Relaxed surfaces of V5O9 (C2/m)

Miller indices refer to the conventional cell with roughly a = 9.4 Å, b = 3.8 Å, c = 8.7 Å, beta = 113.9°. A slab's termination, or an adsorbate's site, needn't be the most stable one. Unless it was free, the lattice is the bulk crystal's, which may come from another functional.

A (40-3) slab (45 O and 25 V atoms, net moment 35 μB), relaxed in r2SCAN:
70
Lattice="3.7688 0 0 1.8844 17.4845 0 0 0 24.7323" pbc="T T F"
O 3.783 10.178 7.12
O 3.781 13.684 7.145
O 3.88 5.665 7.172
O 3.786 17.178 7.218
V 1.895 9.648 7.634
V 1.72 5.682 7.669
V 3.78 12.08 7.721
V 1.896 1.64 7.815
V 3.782 15.584 7.802
O 1.922 7.679 7.927
O 1.895 11.699 7.9
O 1.918 3.666 8.03
O 3.787 1.522 8.157
O 1.897 15.386 8.156
O 1.841 5.719 9.487
O 1.905 9.674 9.503
O 3.778 11.838 9.611
O 3.781 15.501 9.646
O 1.902 1.764 9.793
V 2.002 7.681 9.794
V 1.902 3.837 9.87
V 1.891 11.541 9.93
V 1.896 15.293 10.018
V 3.785 1.389 10.09
O 3.794 7.647 10.228
O 3.787 3.521 10.328
O 1.896 13.557 10.428
O 1.898 17.22 10.447
O 1.908 7.476 11.863
O 1.892 11.495 11.984
O 3.779 1.555 12.101
O 1.889 15.434 12.08
V 3.964 7.494 12.177
O 1.9 3.565 12.332
V 3.783 3.55 12.334
V 1.891 13.63 12.313
V 3.769 11.174 12.429
O 3.778 9.366 12.545
O 3.791 5.549 12.637
V 1.889 17.296 12.634
O 3.777 13.268 12.761
O 3.771 17.217 12.994
O 3.785 7.516 14.131
O 3.768 11.171 14.224
O 3.78 3.56 14.361
V 3.76 5.669 14.459
O 1.88 17.027 14.467
V 3.748 9.286 14.629
V 1.9 3.318 14.829
O 1.885 5.43 14.845
V 3.772 13.121 14.797
V 3.772 16.946 14.895
O 1.875 9.3 14.984
O 1.887 12.856 15.127
O 1.809 1.448 15.217
O 3.772 15.011 15.199
O 3.761 9.385 16.485
O 1.895 3.514 16.622
O 3.769 5.657 16.672
V 1.885 5.677 16.795
V 1.877 9.198 16.834
O 3.771 13.016 16.847
O 3.777 17.019 16.767
V 1.698 1.543 17.03
V 1.886 12.64 17.008
V 3.774 15.069 17.074
O 1.879 7.579 17.367
O 3.855 1.544 17.521
O 1.881 11.036 17.58
O 1.888 14.563 17.582

A (10-1) slab (27 O and 15 V atoms, net moment 21 μB), relaxed in r2SCAN with the first 14 atoms held:
42
Lattice="3.7688 0 0 0 9.9252 0 0 0 26.0022" pbc="T T F"
O 1.884 7.158 11.446
V 1.884 8.94 11.403
O 0 9.137 11.698
V 1.884 5.394 12.05
O 1.884 3.32 12.384
O 0 5.257 12.535
V 0 3.183 12.87
O 1.884 9.366 13.221
O 0 1.419 13.474
V 0 9.562 13.516
O 0 7.758 14.443
V 0 5.718 14.521
O 1.884 5.718 14.521
O 0 3.677 14.599
O 0 3.87 7.014
V 0 5.628 7.439
O 1.884 6.112 7.49
O 0 0.647 8.088
V 0 2.56 8.178
O 1.884 2.372 8.417
V 1.884 0.355 8.732
O 0 6.362 9.154
O 1.884 8.447 9.209
V 1.884 6.699 9.392
O 0 2.935 10.043
O 1.884 4.874 10.33
V 1.884 2.839 10.402
O 1.884 0.839 10.483
O 0 0.08 15.543
V 0 1.852 15.502
O 1.884 2.143 15.773
V 0 8.173 16.175
O 1.884 8.023 16.572
O 0 6.206 16.661
O 0 2.398 17.268
V 1.884 6.124 17.441
V 1.884 2.583 17.559
O 1.884 4.289 17.841
O 0 8.895 18.045
V 1.884 9.177 18.251
O 1.884 0.968 18.557
O 1.884 6.891 18.856

A (31-3) slab (45 O and 25 V atoms, net moment 35 μB), relaxed in r2SCAN with the first 27 atoms held:
70
Lattice="7.5586 0 0 -3.7542 9.1878 0 0 0 25.787" pbc="T T F"
O 2.542 2.595 10.935
V -1.894 7.209 10.895
V 1.891 4.254 10.97
O 1.258 0.015 11.165
O 5.479 3.09 11.722
O 1.715 6.13 11.718
O 4.011 0.755 11.845
O 0.247 3.794 11.841
V 0.986 8.036 11.782
O 4.468 6.869 12.398
V 3.834 2.63 12.593
O 3.183 4.29 12.628
V 3.866 8.863 12.668
O -0.424 7.46 12.892
V 2.845 6.057 13.116
O -0.277 1.443 13.156
V -0.927 3.102 13.19
O 2.243 8.052 13.386
O 2.66 1.939 13.942
O -1.104 4.978 13.939
V -1.833 6.884 14.002
O 4.986 2.642 14.062
O -2.562 8.791 14.065
O 1.649 5.717 14.618
V 1.015 1.479 14.814
O 0.364 3.138 14.849
V 1.047 7.711 14.889
O 3.275 5.234 7.293
O 6.434 0.191 8.021
O 1.141 6.972 8.061
V 1.959 5.402 8.318
O 5.464 3.732 8.406
V 5.696 1.95 8.461
O 1.667 0.738 8.795
V 4.658 5.419 8.847
O 4.223 1.01 8.986
V 1.285 8.463 9.005
O -2.872 7.335 9.318
V 0.246 0.118 9.365
O 0.818 4.353 9.397
O -0.582 1.964 9.723
O 3.142 5.128 9.755
O -0.274 8.016 10.23
O -1.587 5.416 10.317
V 2.881 0.818 10.396
V -0.855 3.769 10.383
O 2.38 8.539 10.505
O 4.121 6.253 14.757
V 0.069 4.919 15.301
V 3.772 1.939 15.418
O 4.454 0.293 15.564
O -0.673 6.874 15.754
O 3.596 3.825 15.969
O -0.24 0.905 16.217
V 3.024 5.772 16.174
O 2.107 1.474 16.335
O 2.196 7.648 16.323
O -0.914 4.231 16.799
V 5.839 0.265 17.049
V 4.918 3.844 17.142
O 1.569 5.054 17.128
O 4.946 2.064 17.284
O 4.518 5.753 17.451
V -1.514 6.879 17.564
V 0.859 0.991 17.71
O -1.998 8.503 17.947
V 0.363 4.388 18.199
O 6.654 0.155 18.494
O 0.727 2.542 18.524
O -0.544 5.975 18.724

A (20-1) slab (27 O and 15 V atoms, net moment 21 μB), relaxed in r2SCAN with the first 14 atoms held:
42
Lattice="3.7688 0 0 1.8844 8.1811 0 0 0 28.7045" pbc="T T F"
V 1.884 5.138 12.282
O 1.884 7.162 12.39
O 3.769 5.159 12.636
O 1.884 0.783 13.351
V 3.769 0.783 13.351
O 1.884 4.589 14.066
O 3.769 2.585 14.312
V 3.769 4.61 14.42
O 3.769 0.181 15.299
O 3.769 6.17 15.282
V 3.769 7.998 15.649
V 3.769 2.14 16.055
O 1.884 1.777 16.405
O 3.769 3.969 16.423
O 1.884 4.696 7.425
V 3.769 5.153 7.537
O 3.769 6.86 7.452
V 1.884 0.251 8.52
O 3.769 0.217 8.689
O 3.769 4.169 9.155
O 1.884 2.092 9.313
V 1.884 4.034 9.389
O 1.884 5.873 10.141
O 3.769 7.949 10.409
V 1.884 7.508 10.574
V 1.884 1.716 11.114
O 1.884 3.618 11.301
O 3.769 1.385 11.421
V 3.769 5.484 17.404
O 3.769 7.509 17.364
O 1.884 5.49 17.789
V 1.884 1.175 18.319
O 3.769 0.859 18.504
O 1.884 2.852 19.148
O 3.769 5.077 19.23
V 1.884 5.035 19.699
O 1.884 0.442 20.196
V 3.769 0.164 20.267
O 1.884 6.677 20.539
V 1.884 2.372 20.922
O 1.884 4.13 21.228
O 3.769 1.769 21.319
